Relaxed structures from a DFT study of Ru(CH3C(O)CC(CH3)O)(acac) adsorbed on Al-terminated RuAl(100)

They can include metastable forms and reference structures, such as a clean host or a free molecule. Learned potentials proposed many of the starting structures, and made any amorphous part.

A slab (Al72C10H13O4Ru55), relaxed in rev-vdW-DF2 with the first 72 atoms held:
154
Lattice="12.6974 0 0 0 12.6974 0 0 0 27.5" pbc="T T F"
Al 0 0 6
Al 4.233 0 6
Al 8.465 0 6
Al 2.116 2.116 6
Al 6.349 2.116 6
Al 10.581 2.116 6
Al 0 4.233 6
Al 4.233 4.233 6
Al 8.465 4.233 6
Al 2.116 6.349 6
Al 6.349 6.349 6
Al 10.581 6.349 6
Al 0 8.465 6
Al 4.233 8.465 6
Al 8.465 8.465 6
Al 2.116 10.581 6
Al 6.349 10.581 6
Al 10.581 10.581 6
Ru 2.116 0 7.496
Ru 6.349 0 7.496
Ru 10.581 0 7.496
Ru 0 2.116 7.496
Ru 4.233 2.116 7.496
Ru 8.465 2.116 7.496
Ru 2.116 4.233 7.496
Ru 6.349 4.233 7.496
Ru 10.581 4.233 7.496
Ru 0 6.349 7.496
Ru 4.233 6.349 7.496
Ru 8.465 6.349 7.496
Ru 2.116 8.465 7.496
Ru 6.349 8.465 7.496
Ru 10.581 8.465 7.496
Ru 0 10.581 7.496
Ru 4.233 10.581 7.496
Ru 8.465 10.581 7.496
Al 0 0 8.993
Al 4.233 0 8.993
Al 8.465 0 8.993
Al 2.116 2.116 8.993
Al 6.349 2.116 8.993
Al 10.581 2.116 8.993
Al 0 4.233 8.993
Al 4.233 4.233 8.993
Al 8.465 4.233 8.993
Al 2.116 6.349 8.993
Al 6.349 6.349 8.993
Al 10.581 6.349 8.993
Al 0 8.465 8.993
Al 4.233 8.465 8.993
Al 8.465 8.465 8.993
Al 2.116 10.581 8.993
Al 6.349 10.581 8.993
Al 10.581 10.581 8.993
Ru 2.116 0 10.489
Ru 6.349 0 10.489
Ru 10.581 0 10.489
Ru 0 2.116 10.489
Ru 4.233 2.116 10.489
Ru 8.465 2.116 10.489
Ru 2.116 4.233 10.489
Ru 6.349 4.233 10.489
Ru 10.581 4.233 10.489
Ru 0 6.349 10.489
Ru 4.233 6.349 10.489
Ru 8.465 6.349 10.489
Ru 2.116 8.465 10.489
Ru 6.349 8.465 10.489
Ru 10.581 8.465 10.489
Ru 0 10.581 10.489
Ru 4.233 10.581 10.489
Ru 8.465 10.581 10.489
Al 4.234 0.003 11.947
Al 2.132 6.341 11.947
Al 8.482 0.003 11.961
Al 2.112 2.121 11.951
Al 6.353 2.123 11.95
Al 10.587 2.121 11.975
Al 4.238 4.248 11.961
Al 8.472 4.239 11.965
Al 12.689 4.203 11.959
Al 10.563 6.331 11.964
Al 6.354 6.361 11.977
Al 0.007 8.472 11.953
Al 4.246 8.454 11.97
Al 8.427 8.455 11.971
Al 2.099 10.587 11.967
Al 6.353 10.571 11.957
Al 10.585 10.608 11.969
Al 12.687 12.682 11.98
Ru 10.582 8.471 13.428
Ru 6.351 0.01 13.514
Ru 4.24 2.122 13.526
Ru 8.47 2.124 13.527
Ru 2.122 4.228 13.513
Ru 6.354 4.24 13.528
Ru 12.678 6.333 13.454
Ru 2.115 8.474 13.464
Ru 4.23 10.565 13.481
Ru 8.461 10.572 13.504
Ru 12.68 10.55 13.546
Ru 2.102 12.695 13.485
Ru 0.006 2.083 13.555
Ru 10.584 4.261 13.572
Ru 4.237 6.387 13.572
Ru 8.491 6.36 13.557
Ru 6.308 8.47 13.603
Ru 10.621 12.685 13.58
Al 2.083 6.371 14.727
Al 4.205 12.669 14.736
Al 2.125 2.096 14.766
Al 6.355 2.12 14.774
Al 10.59 2.117 14.788
Al 0.013 4.234 14.765
Al 8.47 4.248 14.794
Al 4.23 4.254 14.77
Al 6.368 6.353 14.8
Al 0.028 8.378 14.844
Al 8.497 8.473 14.817
Al 6.335 10.598 14.767
Al 8.484 12.685 14.753
Al 2.132 10.592 14.863
Al 10.536 10.556 14.882
Al 10.617 6.438 14.966
Al 4.117 8.532 14.993
Al 0.061 12.637 14.968
O 12.251 8.094 16.615
Ru 12.529 10.133 16.742
O 10.429 10.286 16.73
O 3.582 8.719 16.783
C 2.059 10.551 16.834
O 0.309 12.228 16.784
C 11.077 7.262 16.901
C 9.893 8.007 17.345
C 9.593 9.341 17.279
H 7.886 10.658 17.326
C 2.71 9.436 17.44
H 12.337 5.605 17.513
C 1.162 11.443 17.545
C 11.508 6.21 17.917
H 9.147 7.394 17.864
C 8.422 9.956 17.988
H 10.676 5.528 18.153
H 7.715 9.193 18.343
H 2.418 7.803 18.77
C 2.461 8.901 18.828
H 1.708 0.259 18.931
H 11.859 6.676 18.857
H 8.778 10.541 18.853
C 1.259 11.948 18.957
H 1.527 9.268 19.267
H 0.26 12.044 19.406
H 3.304 9.156 19.492
H 1.889 11.316 19.59

A slab (Al72C10H13O4Ru55), relaxed in rev-vdW-DF2 with the first 72 atoms held:
154
Lattice="12.6974 0 0 0 12.6974 0 0 0 27.5" pbc="T T F"
Al 0 0 6
Al 4.233 0 6
Al 8.465 0 6
Al 2.116 2.116 6
Al 6.349 2.116 6
Al 10.581 2.116 6
Al 0 4.233 6
Al 4.233 4.233 6
Al 8.465 4.233 6
Al 2.116 6.349 6
Al 6.349 6.349 6
Al 10.581 6.349 6
Al 0 8.465 6
Al 4.233 8.465 6
Al 8.465 8.465 6
Al 2.116 10.581 6
Al 6.349 10.581 6
Al 10.581 10.581 6
Ru 2.116 0 7.496
Ru 6.349 0 7.496
Ru 10.581 0 7.496
Ru 0 2.116 7.496
Ru 4.233 2.116 7.496
Ru 8.465 2.116 7.496
Ru 2.116 4.233 7.496
Ru 6.349 4.233 7.496
Ru 10.581 4.233 7.496
Ru 0 6.349 7.496
Ru 4.233 6.349 7.496
Ru 8.465 6.349 7.496
Ru 2.116 8.465 7.496
Ru 6.349 8.465 7.496
Ru 10.581 8.465 7.496
Ru 0 10.581 7.496
Ru 4.233 10.581 7.496
Ru 8.465 10.581 7.496
Al 0 0 8.993
Al 4.233 0 8.993
Al 8.465 0 8.993
Al 2.116 2.116 8.993
Al 6.349 2.116 8.993
Al 10.581 2.116 8.993
Al 0 4.233 8.993
Al 4.233 4.233 8.993
Al 8.465 4.233 8.993
Al 2.116 6.349 8.993
Al 6.349 6.349 8.993
Al 10.581 6.349 8.993
Al 0 8.465 8.993
Al 4.233 8.465 8.993
Al 8.465 8.465 8.993
Al 2.116 10.581 8.993
Al 6.349 10.581 8.993
Al 10.581 10.581 8.993
Ru 2.116 0 10.489
Ru 6.349 0 10.489
Ru 10.581 0 10.489
Ru 0 2.116 10.489
Ru 4.233 2.116 10.489
Ru 8.465 2.116 10.489
Ru 2.116 4.233 10.489
Ru 6.349 4.233 10.489
Ru 10.581 4.233 10.489
Ru 0 6.349 10.489
Ru 4.233 6.349 10.489
Ru 8.465 6.349 10.489
Ru 2.116 8.465 10.489
Ru 6.349 8.465 10.489
Ru 10.581 8.465 10.489
Ru 0 10.581 10.489
Ru 4.233 10.581 10.489
Ru 8.465 10.581 10.489
Al 8.444 4.219 11.944
Al 10.572 6.359 11.949
Al 4.229 0.007 11.951
Al 12.693 0.009 11.974
Al 2.108 2.125 11.967
Al 6.342 2.132 11.962
Al 10.589 2.084 11.956
Al 0.019 4.215 11.964
Al 4.226 4.242 11.979
Al 2.152 6.338 11.969
Al 6.327 6.341 11.97
Al 0.001 8.493 11.963
Al 4.239 8.457 11.96
Al 8.483 8.469 11.964
Al 2.1 10.586 11.96
Al 6.349 10.58 11.951
Al 10.588 10.572 11.977
Al 8.468 12.694 11.954
Ru 10.595 4.21 13.439
Ru -0.001 6.359 13.424
Ru 2.111 0.011 13.527
Ru 6.342 0.002 13.529
Ru 4.226 2.125 13.531
Ru 8.457 2.108 13.511
Ru 8.45 6.347 13.456
Ru 6.374 8.446 13.507
Ru 10.613 8.449 13.532
Ru 2.122 8.459 13.501
Ru 4.232 10.591 13.515
Ru 8.482 10.562 13.502
Ru 12.692 2.151 13.578
Ru 2.083 4.246 13.567
Ru 6.344 4.273 13.588
Ru 4.264 6.353 13.586
Ru 12.657 10.576 13.575
Ru 10.576 12.667 13.553
Al 8.502 4.249 14.731
Al 6.376 10.553 14.742
Al 4.226 0.003 14.776
Al 12.689 0.006 14.788
Al 2.109 2.132 14.798
Al 6.35 2.134 14.771
Al 10.564 2.119 14.765
Al 4.207 4.242 14.802
Al 10.536 6.259 14.796
Al 2.082 6.362 14.815
Al 4.248 8.478 14.758
Al 2.097 10.573 14.751
Al 8.457 12.674 14.764
Al 8.517 8.422 14.864
Al 0.053 8.452 14.875
Al 12.638 4.341 14.972
Al 6.44 6.406 15.014
Al 10.52 10.541 14.975
O 10.935 6.041 16.573
Ru 10.661 8.099 16.656
O 0.087 8.198 16.717
O 6.811 6.815 16.784
O 10.243 10.205 16.808
C 12.098 5.198 16.887
C 8.557 8.459 16.926
C 0.902 7.251 17.296
C 7.341 7.9 17.323
C 0.581 5.924 17.368
H 2.631 8.537 17.351
H 10.802 3.55 17.452
C 9.419 9.409 17.587
H 5.503 8.897 17.733
C 11.62 4.15 17.886
H 1.302 5.302 17.909
C 2.069 7.859 18.017
H 12.438 3.463 18.155
C 6.414 8.594 18.284
H 2.754 7.091 18.401
H 11.235 4.62 18.809
H 6.854 9.482 18.752
H 1.707 8.47 18.863
H 6.089 7.885 19.061
C 9.503 9.708 19.053
H 10.547 9.905 19.336
H 8.915 10.611 19.298
H 9.114 8.871 19.646

A slab (Al72C10H13O4Ru55), relaxed in rev-vdW-DF2 with the first 72 atoms held:
154
Lattice="12.6974 0 0 0 12.6974 0 0 0 27.5" pbc="T T F"
Al 0 0 6
Al 4.233 0 6
Al 8.465 0 6
Al 2.116 2.116 6
Al 6.349 2.116 6
Al 10.581 2.116 6
Al 0 4.233 6
Al 4.233 4.233 6
Al 8.465 4.233 6
Al 2.116 6.349 6
Al 6.349 6.349 6
Al 10.581 6.349 6
Al 0 8.465 6
Al 4.233 8.465 6
Al 8.465 8.465 6
Al 2.116 10.581 6
Al 6.349 10.581 6
Al 10.581 10.581 6
Ru 2.116 0 7.496
Ru 6.349 0 7.496
Ru 10.581 0 7.496
Ru 0 2.116 7.496
Ru 4.233 2.116 7.496
Ru 8.465 2.116 7.496
Ru 2.116 4.233 7.496
Ru 6.349 4.233 7.496
Ru 10.581 4.233 7.496
Ru 0 6.349 7.496
Ru 4.233 6.349 7.496
Ru 8.465 6.349 7.496
Ru 2.116 8.465 7.496
Ru 6.349 8.465 7.496
Ru 10.581 8.465 7.496
Ru 0 10.581 7.496
Ru 4.233 10.581 7.496
Ru 8.465 10.581 7.496
Al 0 0 8.993
Al 4.233 0 8.993
Al 8.465 0 8.993
Al 2.116 2.116 8.993
Al 6.349 2.116 8.993
Al 10.581 2.116 8.993
Al 0 4.233 8.993
Al 4.233 4.233 8.993
Al 8.465 4.233 8.993
Al 2.116 6.349 8.993
Al 6.349 6.349 8.993
Al 10.581 6.349 8.993
Al 0 8.465 8.993
Al 4.233 8.465 8.993
Al 8.465 8.465 8.993
Al 2.116 10.581 8.993
Al 6.349 10.581 8.993
Al 10.581 10.581 8.993
Ru 2.116 0 10.489
Ru 6.349 0 10.489
Ru 10.581 0 10.489
Ru 0 2.116 10.489
Ru 4.233 2.116 10.489
Ru 8.465 2.116 10.489
Ru 2.116 4.233 10.489
Ru 6.349 4.233 10.489
Ru 10.581 4.233 10.489
Ru 0 6.349 10.489
Ru 4.233 6.349 10.489
Ru 8.465 6.349 10.489
Ru 2.116 8.465 10.489
Ru 6.349 8.465 10.489
Ru 10.581 8.465 10.489
Ru 0 10.581 10.489
Ru 4.233 10.581 10.489
Ru 8.465 10.581 10.489
Al 6.347 2.124 11.938
Al 8.486 4.26 11.938
Al 12.683 0.01 11.966
Al 2.096 2.124 11.992
Al 10.626 2.12 11.967
Al 0.013 4.219 11.984
Al 4.212 4.23 11.972
Al 2.123 6.332 11.971
Al 10.587 6.334 11.963
Al 6.343 6.392 11.957
Al 4.236 8.445 11.969
Al 0.002 8.458 11.953
Al 8.46 8.47 11.959
Al 2.124 10.577 11.959
Al 6.349 10.586 11.97
Al 10.577 10.583 11.957
Al 4.212 12.679 11.957
Al 8.454 12.682 11.956
Ru 8.502 2.124 13.406
Ru 6.341 4.271 13.442
Ru 2.095 0.011 13.502
Ru 6.32 0.026 13.456
Ru 10.541 0.019 13.52
Ru 4.248 2.093 13.481
Ru 0.008 6.335 13.53
Ru 8.47 6.366 13.516
Ru 2.118 8.452 13.534
Ru 10.585 8.463 13.532
Ru 4.268 10.564 13.534
Ru 8.444 10.595 13.514
Ru 12.691 10.571 13.517
Ru 12.678 2.109 13.609
Ru 2.156 4.193 13.589
Ru 10.588 4.19 13.579
Ru 4.239 6.309 13.571
Ru 6.349 8.515 13.572
Al 6.446 2.227 14.742
Al 8.437 4.222 14.723
Al 2.134 10.599 14.746
Al 0.026 4.22 14.809
Al 2.126 6.317 14.795
Al 10.581 6.327 14.769
Al 6.362 6.363 14.769
Al 0.003 8.458 14.776
Al 4.233 8.45 14.79
Al 8.47 8.495 14.778
Al 10.547 10.61 14.756
Al 4.181 12.665 14.818
Al 12.669 12.682 14.771
Al 8.378 0.04 14.866
Al 2.151 2.079 14.97
Al 10.473 2.055 15.011
Al 4.303 4.142 14.985
Al 6.38 10.689 14.992
Ru 5.871 0.685 16.429
O 4.681 3.75 16.682
O 9.953 1.743 16.758
O 2.426 1.874 16.755
O 6.467 11.12 16.793
C 8.124 0.185 16.867
C 5.318 2.73 17.331
C 9.214 0.88 17.43
C 3.241 1.226 17.543
H 7.247 3.701 17.499
H 2.126 12.091 17.532
C 7.106 12.099 17.538
C 4.549 1.639 17.898
C 6.483 3.249 18.154
C 2.62 0.058 18.262
H 6.965 2.455 18.74
C 9.753 0.639 18.817
H 10.852 0.651 18.78
H 4.93 1.181 18.817
H 6.124 4.04 18.836
H 3.35 12.178 18.842
H 1.829 0.433 18.934
C 6.912 11.891 19.015
H 5.876 11.575 19.203
H 9.41 12.394 19.255
H 7.57 11.085 19.387
H 9.447 1.466 19.483
H 7.123 0.104 19.591
